Relaxed structures: P63/mmc AuSn(10-11) on P63mc CdS(10-10)

2 cells of AuSn(10-11) on 2 of CdS(10-10), with [1-210] along [1-210]; the film is strained by +0.5% and −4.3% in the plane and +2.9% along its normal. The learned potential PET-MAD placed the film on the substrate, for up to three pairs of terminations. DFT then relaxed up to 6 Å on each side of the interface, with the rest of the substrate held and the rest of the film rigid, and the same atoms of each slab alone.

The strained slab of P63/mmc AuSn(10-11) alone (16 Au and 16 Sn atoms), relaxed in r2SCAN+rVV10:
32
Lattice="4.1492 0 0 0 13.5215 0 0 0 25.6" pbc="T T F"
Au 3.085 6.597 7.279
Au 1.01 13.357 7.279
Sn 1.011 2.371 7.915
Sn 3.085 9.132 7.915
Au 3.085 4.09 8.501
Au 1.01 10.85 8.501
Sn 1.01 5.947 8.929
Sn 3.085 12.708 8.929
Au 3.087 1.751 10.052
Au 1.013 8.512 10.052
Sn 3.088 4.286 11.355
Sn 1.013 11.047 11.355
Au 1.013 6.19 11.772
Au 3.087 12.951 11.772
Sn 1.012 1.316 11.938
Sn 3.087 8.077 11.938
Au 1.013 3.799 13.275
Au 3.088 10.56 13.275
Sn 1.012 6.307 14.602
Sn 3.086 13.068 14.602
Au 1.014 1.455 14.919
Au 3.089 8.216 14.919
Sn 3.09 3.327 15.152
Sn 1.015 10.088 15.152
Au 3.079 5.782 16.473
Au 1.005 12.542 16.473
Sn 1.008 1.472 17.857
Sn 3.082 8.233 17.857
Au 3.086 3.212 17.975
Au 1.011 9.973 17.975
Sn 1.007 5.184 18.351
Sn 3.082 11.945 18.351

The interface (16 Au, 24 Cd, 24 S and 16 Sn atoms), relaxed in r2SCAN+rVV10:
80
Lattice="4.1492 0 0 0 13.5215 0 0 0 46.08" pbc="T T F"
S 2.075 4.019 6.711
S 2.075 10.78 6.711
Cd 2.078 6.305 7.463
Cd 2.078 13.066 7.463
Cd 0 3.365 7.951
Cd 0 10.125 7.951
S 0.002 0.775 8.099
S 0.002 7.536 8.099
S 0 4.176 10.416
S 0 10.937 10.416
Cd 0 6.713 10.519
Cd 0 13.474 10.519
S 2.075 0.842 11.643
Cd 2.075 3.383 11.643
S 2.075 7.603 11.643
Cd 2.075 10.144 11.643
Cd 2.075 0.003 14.038
S 2.075 4.223 14.038
Cd 2.075 6.764 14.038
S 2.075 10.984 14.038
S 0 0.842 15.236
Cd 0 3.383 15.236
S 0 7.603 15.236
Cd 0 10.144 15.236
Cd 0 0.003 17.632
S 0 4.223 17.632
Cd 0 6.764 17.632
S 0 10.984 17.632
S 2.075 0.842 18.829
Cd 2.075 3.383 18.829
S 2.075 7.603 18.829
Cd 2.075 10.144 18.829
Cd 2.075 0.003 21.225
S 2.075 4.223 21.225
Cd 2.075 6.764 21.225
S 2.075 10.984 21.225
S 0.019 0.853 22.403
Cd 4.148 3.397 22.433
S 4.131 7.613 22.404
Cd 0.001 10.157 22.433
S 0.2 4.242 24.818
Cd 3.909 6.751 24.771
S 3.963 11.001 24.818
Cd 0.253 13.511 24.768
S 2.337 0.894 25.959
S 1.825 7.658 25.962
Cd 2.315 3.498 26.142
Cd 1.849 10.263 26.143
Sn 1.078 6.525 28.244
Sn 3.112 13.291 28.242
Au 3.069 4.654 28.576
Au 1.115 11.423 28.577
Sn 0.966 2.909 28.86
Sn 3.217 9.679 28.864
Au 3.104 7.197 30.047
Au 1.097 0.434 30.059
Sn 3.153 4.707 31.415
Sn 1.05 11.463 31.417
Au 1.104 2.803 31.733
Au 3.1 9.559 31.737
Sn 3.175 0.913 32
Sn 1.029 7.67 31.995
Au 1.064 5.163 33.313
Au 3.139 11.924 33.313
Sn 1.066 2.66 34.619
Sn 3.14 9.421 34.619
Au 3.143 0.757 34.894
Au 1.068 7.517 34.894
Sn 3.142 5.602 35.211
Sn 1.068 12.362 35.211
Au 3.134 3.124 36.551
Au 1.059 9.885 36.551
Sn 3.14 0.548 37.714
Sn 1.066 7.309 37.714
Au 3.142 5.48 38.147
Au 1.067 12.24 38.147
Sn 1.067 3.733 38.562
Sn 3.142 10.494 38.562
Au 1.061 1.236 39.362
Au 3.136 7.996 39.362

The strained slab of P63/mmc AuSn(10-11) alone (16 Au and 16 Sn atoms), relaxed in r2SCAN+rVV10:
32
Lattice="4.1492 0 0 0 13.5215 0 0 0 25.6" pbc="T T F"
Sn 1.084 6.531 7.233
Sn 3.159 13.292 7.233
Sn 1.083 2.884 7.748
Au 3.158 4.603 7.668
Sn 3.158 9.644 7.748
Au 1.083 11.364 7.668
Au 1.085 0.419 9.04
Au 3.16 7.179 9.04
Sn 3.162 4.711 10.443
Sn 1.087 11.472 10.443
Au 1.087 2.828 10.662
Au 3.161 9.588 10.662
Sn 3.161 0.926 10.934
Sn 1.086 7.687 10.934
Au 1.088 5.176 12.309
Au 3.163 11.937 12.309
Sn 1.09 2.673 13.615
Sn 3.165 9.434 13.615
Au 3.167 0.77 13.89
Au 1.093 7.53 13.89
Sn 3.166 5.615 14.207
Sn 1.092 12.375 14.207
Au 3.158 3.137 15.547
Au 1.083 9.898 15.547
Sn 3.165 0.561 16.709
Sn 1.09 7.322 16.709
Au 3.166 5.493 17.142
Au 1.092 12.253 17.142
Sn 1.091 3.746 17.558
Sn 3.166 10.507 17.558
Au 1.085 1.249 18.357
Au 3.16 8.009 18.357
